Relaxed structures: La3Ir on amorphous Al2O3

The learned potential PET-MAD made the oxide and the electrode by melting and quenching. DFT then relaxed the atoms toward forces of 0.1 eV/Å.

A periodic stack of oxide and electrode (Al58Ir10La29O87), relaxed in r2SCAN:
184
Lattice="10.5 0 0 0 10.5 0 0 0 27.7427" pbc="T T T"
Al 2.694 5.975 0.111
O 6.039 3.367 0.348
O 8.905 4.86 0.442
O 4.002 1.313 0.522
Al 5.783 1.628 0.452
O 3.407 4.193 0.511
O 6.181 5.857 0.486
Al 0.274 0.52 0.584
Al 2.784 2.582 0.762
O 1.667 9.854 0.835
Al 3.514 10.077 0.777
Al 7.231 4.542 1.026
O 1.039 6.029 0.976
Al 1.017 7.972 1.035
Al 5.682 7.559 1.051
O 3.965 6.815 1.258
O 9.694 8.204 1.33
O 4.91 9.361 1.638
Al 10.084 5.387 1.658
O 6.217 1.2 2.13
O 10.191 1.165 2.115
O 2.36 2.448 2.478
O 6.721 7.787 2.524
O 1.872 7.848 2.641
O 7.355 4.048 2.709
O 0.183 4.102 2.728
Al 6.307 9.912 2.743
O 9.059 6.264 2.857
Al 3.3 6.763 2.889
O 8.126 9.874 2.881
Al 0.623 2.395 2.975
Al 8.623 8.108 3.035
Al 6.498 2.555 3.251
O 2.663 5.204 3.361
Al 9.262 0.528 3.743
Al 3.193 3.548 3.66
Al 8.16 5.17 3.972
O 7.85 1.886 4.144
O 4.854 2.886 4.083
O 4.333 7.282 4.205
Al 1.174 8.19 4.183
O 10.312 9.287 4.213
Al 0.863 4.911 4.252
Al 6.163 7.508 4.253
O 5.891 9.444 4.44
O 0.194 1.598 4.478
O 6.565 5.682 4.595
O 7.982 7.768 4.772
O 1.847 3.492 4.872
O 0.809 6.587 4.916
O 9.536 4.581 4.964
O 2.411 8.816 5.224
O 8.825 0.242 5.737
Al 7.82 1.659 5.884
Al 1.283 2.031 5.903
Al 4.779 2.481 5.913
O 3.216 1.525 6.028
Al 3.759 7.622 6.013
Al 10.231 9.779 6.01
O 6.077 1.214 6.232
Al 5.894 9.886 6.156
Al 2.811 10.257 6.166
Al 5.917 5.621 6.285
O 1.135 0.222 6.548
O 5.109 4.047 6.612
Al 9.622 4.008 6.636
Al 8.133 7.74 6.56
Al 0.721 6.769 6.745
O 4.267 9.402 6.717
O 9.973 8.18 6.814
O 8.205 2.986 6.929
O 2.466 6.856 7.039
O 0.453 2.957 7.117
O 7.454 6.172 7.104
O 7.056 9.03 7.153
O 10.275 5.475 7.47
La 3.899 5.482 8.793
La 7.485 2.042 9.31
La 0.684 4.208 9.388
La 7.736 5.657 9.494
La 3.564 1.489 9.689
La 6.584 8.853 9.65
La 9.998 8.378 10.283
Ir 5.653 3.601 10.585
Ir 2.015 6.137 10.898
Ir 8.224 10.421 11.356
La 2.735 8.737 11.605
La 10.419 1.494 12.004
Ir 8.06 7.232 12.109
Ir 2.726 1.001 12.291
La 5.423 6.522 12.309
La 3.271 3.802 12.417
La 5.66 0.694 12.517
La 7.595 3.673 12.604
La 10.472 5.768 12.759
La 9.101 9.229 14.037
La 5.452 8.731 14.948
La 2.356 0.174 15.116
La 8.149 6.037 15.379
La 2.405 6.685 15.353
La 0.517 3.413 15.462
La 4.863 3.669 15.828
La 7.568 0.989 16.39
Ir 4.763 6.543 16.839
Ir 7.413 8.592 16.826
Ir 10.445 1.107 16.86
Ir 0.084 5.87 17.032
Ir 4.665 1.085 17.072
La 9.916 8.922 18.085
La 4.783 9.172 18.374
La 7.037 6.304 18.536
La 2.054 1.312 18.583
La 9.582 3.636 18.741
La 2.422 5.782 18.806
La 5.447 3.058 19.234
O 1.192 9.978 20.231
O 3.364 8.144 20.296
O 0.312 2.096 20.394
O 0.763 4.736 20.516
O 6.27 6.966 20.737
O 9.162 9.642 20.733
Al 10.332 0.455 20.902
O 3.925 5.582 21.125
Al 4.603 7.244 21.193
Al 2.045 8.848 21.253
O 6.093 2.617 21.425
Al 7.67 3.595 21.522
O 9.224 6.857 21.513
Al 0.221 5.973 21.619
Al 0.585 3.311 21.676
Al 7.478 6.442 21.907
O 1.468 7.223 22.056
Al 9.075 8.577 22.088
Al 3.494 4.396 22.296
O 2.247 3.073 22.351
O 4.858 8.628 22.405
O 10.172 0.869 22.627
O 6.963 0.374 22.819
O 7.55 8.028 22.845
O 2.187 9.785 22.785
O 0.093 4.687 22.903
O 7.155 5.006 22.869
Al 5.755 1.855 23.011
Al 6.386 9.256 23.192
Al 8.458 1.407 23.339
O 4.499 3.404 23.409
O 4.238 0.868 23.462
O 10.074 8.913 23.488
Al 3.836 9.553 23.581
O 3.071 5.467 23.698
Al 2.102 6.917 23.741
Al 3.028 2.171 23.768
Al 0.654 10.428 23.853
O 7.044 2.52 24.105
O 1.538 1.38 24.52
Al 7.051 4.24 24.479
O 3.098 8.146 24.543
Al 10.272 5.039 24.572
O 0.589 6.627 24.679
O 5.539 9.368 24.728
O 8.993 0.719 24.887
Al 3.982 4.579 24.974
Al 10.259 8.193 25.097
O 8.61 4.764 25.22
O 3.007 3.124 25.392
O 1.001 9.445 25.464
O 5.691 4.517 25.586
Al 1.429 2.507 25.881
O 0.339 3.912 25.866
Al 2.508 8.74 26.102
O 9.094 7.836 26.251
O 3.72 5.689 26.404
Al 5.722 9.558 26.443
Al 8.307 0.947 26.45
Al 9.23 3.942 26.696
O 6.514 0.625 26.896
O 3.943 9.505 26.863
O 8.569 2.474 27.151
Al 5.031 4.75 27.334
O 1.987 7.604 27.288
O 9.286 10.363 27.523
O 1.329 1.918 27.577
O 6.733 8.527 27.569
Al 8.626 8.669 27.658

A periodic stack of oxide and electrode (Al58Ir10La29O87), relaxed in r2SCAN:
184
Lattice="10.5 0 0 0 10.5 0 0 0 27.5436" pbc="T T T"
O 4.873 1.977 0.112
O 0.059 6.942 0.065
O 4.285 4.895 0.165
O 6.147 9.822 0.232
O 7.076 3.711 0.295
Al 6.117 8.113 0.35
O 0.71 1.182 0.5
Al 0.989 2.935 0.58
Al 5.419 3.631 0.675
O 7.824 7.593 0.753
Al 5.967 0.796 1.026
Al 2.733 4.871 1.027
O 0.806 9.117 1.159
O 4.734 7.686 1.302
Al 8.226 3.043 1.358
O 9.987 3.476 1.372
O 7.678 1.325 1.586
O 2.517 3.181 1.613
Al 0.608 7.431 1.812
O 1.929 6.154 1.937
Al 1.044 0.159 1.954
O 9.615 6.409 2.402
O 5.02 0.906 2.542
O 5.221 3.575 2.506
Al 7.997 7.184 2.559
O 2.584 0.57 2.656
Al 3.648 2.268 2.695
Al 9.831 4.679 2.74
Al 8.411 0.238 2.778
O 6.429 6.258 2.844
O 8.145 4.024 2.897
Al 4.825 7.109 2.9
O 7.895 9.022 2.949
O 10.179 0.387 3.057
Al 6.514 4.547 3.433
Al 3.992 10.239 3.377
O 3.821 5.896 3.738
O 1.048 7.689 3.728
O 0.792 4.557 3.754
Al 1.94 6.089 3.784
O 4.474 8.604 3.898
O 2.997 2.767 4.344
O 8.145 0.792 4.438
O 8.137 7.052 4.595
Al 7.903 8.769 4.706
Al 10.06 0.531 4.897
Al 1.362 3.293 4.904
O 3.987 0.441 4.989
O 6.828 4.67 5.211
O 10.483 2.202 5.3
Al 0.558 8.453 5.283
O 9.466 9.312 5.297
O 1.229 10.14 5.469
Al 3.941 5.651 5.561
O 2.193 5.974 5.565
O 6.512 9.439 5.605
Al 4.118 2.217 5.718
Al 4.856 8.672 5.709
Al 7.072 0.705 5.837
Al 8.096 5.825 5.887
O 5.907 2.019 5.962
O 4.964 6.959 6.108
Al 2.76 0.041 6.241
O 4.409 4.042 6.228
O 9.662 5.029 6.271
O 1.326 3.834 6.59
Al 6.258 3.707 6.713
O 0.361 7.53 6.743
Al 10.055 3.235 6.896
Al 0.868 5.767 6.867
O 3.703 9.234 6.942
O 3.148 1.557 7.093
O 8.182 0.503 7.151
O 7.715 6.604 7.44
La 8.742 8.84 7.871
La 2.884 3.799 8.59
La 5.484 6.865 8.553
La 7.675 1.757 9.088
La 8.812 5.036 9.067
La 4.226 0.131 9.204
La 1.689 7.583 9.672
Ir 6.492 9.325 9.887
La 0.363 0.918 10.486
Ir 3.396 5.835 10.919
La 5.954 4.5 11.417
La 0.921 4.345 11.471
La 8.511 8.254 11.504
Ir 2.356 9.871 11.62
Ir 8.88 2.781 11.654
La 4.703 8.325 11.968
La 3.348 1.815 12.529
La 6.852 1.088 12.626
La 1.076 7.627 13.506
La 10.298 0.701 14.014
Ir 5.921 3.94 14.076
Ir 8.431 9.165 14.098
La 3.542 5.238 14.159
La 8.983 4.233 14.256
La 6.636 7.136 15.13
La 3.474 9.885 15.141
Ir 4.565 1.875 15.669
Ir 0.848 5.819 15.837
La 7.142 0.305 16.165
La 1.925 2.928 16.26
Ir 9.343 2.356 16.447
La 9.907 8.199 16.473
La 6.158 3.842 16.892
Ir 5.213 8.695 17.159
La 2.844 7.053 17.686
La 9.788 4.756 18.071
La 4.321 0.399 18.495
La 10.013 1.008 18.667
La 6.732 7.537 19.278
O 1.838 7.257 20.13
Al 7.49 3.718 20.198
O 9 2.76 20.325
O 2.504 4.563 20.514
O 4.48 7.158 20.505
O 5.745 9.802 20.574
Al 3.019 6.161 20.861
O 0.201 9.825 20.973
O 0.873 1.924 21.118
O 6.237 2.308 21.139
Al 1.453 8.621 21.094
O 2.96 9.666 21.102
Al 9.079 6.172 21.287
Al 4.528 8.748 21.327
O 3.359 2.057 21.35
O 8.426 7.885 21.427
O 8.413 0.448 21.534
Al 6.628 0.561 21.468
Al 1.991 3.284 21.495
Al 2.162 0.699 21.58
Al 9.629 1.854 21.668
O 7.782 4.885 21.678
Al 9.211 9.362 21.906
Al 4.784 2.93 21.951
O 5.023 4.706 22.276
O 2.83 6.274 22.662
O 10.03 5.975 22.903
O 1.17 8.313 22.87
Al 6.684 4.657 22.995
O 4.876 8.188 22.953
O 6.028 0.259 23.093
O 1.765 0.488 23.283
O 1.97 3.383 23.331
Al 4.537 6.323 23.344
Al 1.198 6.61 23.297
O 9.942 2.199 23.361
O 4.665 2.619 23.717
O 9.494 9.595 23.682
O 7.114 3.151 23.827
O 6.345 6.136 23.895
Al 0.761 9.692 24.083
Al 6.091 1.599 24.306
Al 1.172 1.922 24.256
Al 5.324 9.435 24.323
Al 8.673 2.634 24.538
Al 3.383 3.588 24.463
Al 9.666 5.569 24.644
O 3.985 5.267 24.881
O 7.004 8.896 24.884
O 0.872 6.048 24.954
O 7.805 1.154 25.083
Al 6.995 7.149 25.146
Al 8.441 9.993 25.103
O 4.999 0.519 25.292
O 0.384 0.743 25.343
O 9.379 4.012 25.28
O 4.264 8.363 25.327
O 2.688 2.359 25.576
O 8.679 6.801 25.552
O 1.26 8.864 25.585
Al 2.878 8.678 26.273
Al 3.778 1.142 26.396
Al 4.339 6.188 26.41
Al 1.236 6.117 26.639
O 5.969 6.868 26.555
O 9.349 9.446 26.567
Al 0.676 10.236 26.806
O 2.777 6.948 26.869
O 2.754 10.313 26.963
Al 9.11 7.749 27.066
O 1.493 4.495 27.311

A periodic stack of oxide and electrode (Al58Ir10La29O87), relaxed in r2SCAN:
184
Lattice="10.5 0 0 0 10.5 0 0 0 28.3889" pbc="T T T"
O 1.774 1.568 0.005
Al 1.754 8.321 0.149
O 7.822 9.821 0.167
Al 3.632 1.351 0.333
O 4.534 2.879 0.329
O 5.661 7.59 0.55
Al 9.277 5.388 0.57
O 5.035 0.084 0.715
Al 2.013 5.694 0.7
Al 9.723 9.726 0.695
O 8.707 3.675 0.823
Al 4.481 8.91 0.839
Al 6.12 3.332 0.92
O 1.069 9.653 1.036
O 9.771 0.937 1.104
O 8.126 6.478 1.104
Al 6.716 0.215 1.173
O 0.359 5.258 1.257
O 7.05 1.912 1.371
O 2.436 7.269 1.504
Al 1.12 0.991 1.62
Al 6.558 6.507 1.715
O 5.714 4.89 1.805
Al 8.933 2.248 1.957
O 2.941 1.374 2.13
O 9.471 8.782 2.192
O 2.514 4.718 2.263
O 0.284 2.624 2.6
O 4.043 9.018 2.572
Al 0.815 4.333 2.751
Al 4.171 4.938 2.784
O 6.813 9.853 2.779
Al 3.024 7.652 3.108
Al 8.066 8.611 3.243
O 6.911 7.241 3.316
O 0.743 0.254 3.394
Al 0.211 9.091 3.498
Al 3.552 2.038 3.638
O 8.368 1.978 3.599
O 4.323 6.512 3.559
Al 5.209 9.784 3.67
O 4.401 3.619 3.891
O 5.07 1.031 3.964
O 1.544 7.99 4.041
O 0.039 4.747 4.211
Al 0.468 1.752 4.284
Al 6.865 1.55 4.398
O 2.083 2.557 4.604
O 9.271 8.779 4.589
Al 5.865 7.059 4.787
O 5.192 8.693 5.02
O 6.456 2.938 5.415
O 7.321 0.275 5.511
Al 5.058 3.998 5.544
O 2.245 5.723 5.687
O 5.685 5.607 5.782
Al 1.506 7.296 5.782
O 10.342 1.275 5.873
Al 2.206 3.981 5.866
Al 10.106 5.045 5.858
O 7.34 7.41 6.065
O 10.302 6.817 6.237
Al 9 8.052 6.207
Al 8.809 0.566 6.439
O 8.441 4.872 6.369
O 3.751 3.487 6.555
Al 7.567 3.399 6.686
O 0.654 3.769 6.738
O 1.809 8.683 6.732
La 6.137 9.435 7.197
O 8.366 2.03 7.328
Al 6.909 5.887 7.265
O 8.842 9.48 7.275
Al 0.458 2.058 7.554
O 2.023 1.128 7.677
O 6.571 4.132 7.929
Al 2.397 9.834 7.891
La 4.129 2.017 8.468
La 8.007 2.763 9.667
La 1.041 5.884 9.659
Ir 6.238 0.323 9.825
La 8.788 9.685 9.99
La 4.471 8.434 10.09
La 1.084 1.977 10.868
Ir 9.937 4.324 11.295
La 4.242 4.419 11.399
La 7.973 6.217 11.474
Ir 2.781 6.697 11.687
La 5.213 0.918 12.301
La 1.413 9.09 12.305
Ir 9.852 0.477 12.517
Ir 6.237 4.847 13.326
La 8.34 2.856 13.366
La 0.849 5.414 13.647
La 4.735 7.356 13.869
La 8.435 9.365 14.291
La 0.949 1.628 15.058
La 4.353 3.861 15.312
Ir 2.735 6.28 15.743
La 7.648 5.674 15.762
Ir 9.69 3.585 15.858
Ir 6.456 8.314 16.194
La 1.487 8.76 16.355
La 4.761 10.467 16.572
La 7.41 2.046 16.962
La 0.611 5.362 17.474
Ir 2.297 0.691 17.713
Ir 5.917 4.201 17.898
La 4.588 6.698 17.883
La 8.25 8.675 18.167
La 10.387 1.605 18.682
La 3.416 3.182 18.995
O 9.145 6.756 19.37
La 7.975 4.707 19.77
La 2.768 9.728 20.206
Al 0.714 3.943 20.455
Al 9.901 7.065 20.93
La 6.221 1.368 20.961
O 10.219 2.53 21.031
O 0.581 8.377 21.142
O 4.426 3.322 21.419
O 0.113 5.483 21.456
O 4.625 0.037 21.669
O 6.526 5.685 22.002
O 8.549 7.738 22.003
O 8.408 0.418 22.064
Al 2.773 2.631 22.085
O 7.858 3.257 22.139
Al 4.922 4.804 22.249
Al 1.897 5.378 22.181
Al 9.153 2.02 22.278
O 3.628 5.956 22.586
Al 1.079 8.476 22.802
O 2.781 8.919 22.847
Al 8.76 9.367 22.82
Al 7.054 7.196 23.037
Al 3.536 0.206 23.091
Al 7.301 4.532 23.209
O 2.053 3.882 23.283
O 1.412 6.786 23.372
O 3.736 1.977 23.724
O 5.699 3.986 23.711
Al 3.573 7.441 23.661
O 5.357 7.617 23.661
O 10.328 9.297 23.734
O 7.366 8.924 23.82
O 9.472 1.989 24.038
O 7.782 5.936 24.225
Al 5.193 2.529 24.623
Al 5.797 9.089 24.591
O 4.335 10.057 24.552
O 6.593 1.547 24.902
Al 2.635 3.572 24.943
O 10.081 4.789 24.894
Al 0.799 6.062 24.872
Al 8.255 1.284 25.217
Al 10.235 3.086 25.214
O 10.185 7.322 25.449
O 3.184 7.754 25.43
O 2.24 5.253 25.481
Al 10.423 9.175 25.642
O 1.356 2.513 25.684
Al 8.783 6.215 25.723
O 8.76 10.169 25.743
O 4.179 3.365 25.847
O 1.452 10.022 26.007
Al 3.644 9.495 26.198
O 8.935 2.513 26.379
O 5.556 8.887 26.363
Al 3.067 6.346 26.634
O 7.647 7.421 26.6
Al 1.869 1.101 26.7
O 4.926 5.995 26.671
O 3.587 0.712 26.924
Al 8.211 9.053 27.04
Al 5.941 7.323 27.117
O 8.99 5.187 27.194
Al 4.647 4.223 27.337
Al 8.201 3.635 27.478
O 9.941 8.893 27.505
O 6.486 3.901 27.638
O 1.56 6.832 27.622
O 3.342 8.79 27.907
O 3.19 5.023 27.992
